Computed properties of Sc2HfZrN2O4 (C2)

This crystal was derived from LaHfNO2 (I212121; itself a constructed crystal) by replacing 50% of the Hf by Zr in an ordered pattern, then replacing La by Sc.

Our DFT code relaxed the cell in r2SCAN, with our DFT code's soft PAW datasets, plane waves to 500 eV, Gaussian smearing of 0.02 eV. That geometry also served for the hybrid HSE06 (VASP). A copy was also relaxed with PBEsol (our DFT code).

Computing times, on virtual CPUs of a shared AMD EPYC server
Method | k-points | One run
r2SCAN (our DFT code) | 6×6×6 | 87 s on 1 CPU
PBEsol (our DFT code) | 6×6×6 | 61 s on 1 CPU
MS1 (VASP) | 6×6×6 | not given
HSE06 (VASP) | 3×3×3 | not given
DD-RSH-CAM+SOC (our DFT code) | 3×3×3 | 4.9 min on 2 CPUs
One run is the wall time to compute the 10-atom cell from scratch, at fixed geometry with those k-points, plus any analysis of its bands, orbitals and charges, which differs between methods. One run of DD-RSH-CAM+SOC (our DFT code) leaves out the run for its permittivity.

A machine-learned potential finds that this structure, once disturbed, distorts and gains at least 27 meV per atom. A static permittivity above about 25 can be sensitive to the pseudopotential for Hf. Programs then differ by 10 to 40%, and two that agree can share an error.

The crystal is monoclinic, C2 (No. 5), with a = 9.698 Å, b = 5.702 Å, c = 5.371 Å, β = 123.6°. Its sites are N 4c (0.404, 0.249, 0.152); O 4c (0.247, 0.006, 0.420), 4c (0.083, 0.248, 0.834); Sc 4c (0.250, 0.497, 0.194); Zr 2b (0, 0.517, 1/2); Hf 2a (0, 0.985, 0).

Property | Method and value
Band gap (eV) | r2SCAN gives 2.62, HSE06 gives 3.47, PBEsol gives 2.12
Formation energy (eV/atom) | r2SCAN gives −2.952, PBEsol gives −2.755
Volume per atom (Å³) | r2SCAN gives 12.37, PBEsol gives 12.19
Mean static permittivity | PBEsol gives 105.9
Bulk modulus (GPa) | PBEsol gives 193

In r2SCAN the gap is indirect; the valence edge is mainly N p and O p; the conduction edge is mainly Sc d, Zr d and Hf d.

At 0 K, r2SCAN finds no imaginary vibration at the zone centre, though the machine-learned potential MACE-MPA-0+D3(BJ) finds it unstable, with imaginary vibration at the zone centre (down to 82i cm⁻¹).